Crystal record: Mg3Ag2S4 (P-43m)

This crystal was built from Mg3Ag2Te4 (P-43m; itself a randomly generated crystal) by replacing Te by S.

PBEsol: plane-wave DFT (VASP), gave the structure
PET-OMat-S: machine-learned potential, relaxed for itself

Computing times, on virtual CPUs of a shared server
Method | k-points | One run
PBEsol (VASP) | 5×5×5 | 25 s on 1 CPU
PET-OMat-S | n/a | under 1 s on 1 CPU
One run is the wall time to compute the 9-atom cell from scratch, at fixed geometry with those k-points, plus any analysis of its bands, orbitals and charges, which differs between methods.

The formation energy's elemental references include the S8 molecule.

Property | PBEsol | PET-OMat-S
Band gap (eV) | 1.09 | n/a
Formation energy (eV/atom) | −0.875 | −0.877
Volume per atom (Å³) | 21.76 | 22.71
Bulk modulus (GPa) | 58 | 50
Harmonic-mean electron mass (m_e) | 0.138 | n/a
Harmonic-mean hole mass (m_e) | 0.31 | n/a
Shear modulus (GPa) | 17 | 15
Debye temperature from elasticity (K) | 264 | 247
Highest TO phonon at Γ (cm⁻¹) | 329 | 313

In PBEsol the gap is direct; the valence edge is mainly S p and Ag d; the conduction edge is mainly Ag s and S s.

At 0 K, PBEsol finds no imaginary vibration at the zone centre.

data_Mg3Ag2S4
_symmetry_space_group_name_H-M 'P-43m'
_symmetry_Int_Tables_number 215
_cell_length_a 5.808
_cell_length_b 5.808
_cell_length_c 5.808
_cell_angle_alpha 90
_cell_angle_beta 90
_cell_angle_gamma 90
loop_
_atom_site_label
_atom_site_fract_x
_atom_site_fract_y
_atom_site_fract_z
Mg1 0 0 0.5
Ag1 0 0 0
Ag2 0.5 0.5 0.5
S1 0.2502 0.2502 0.7498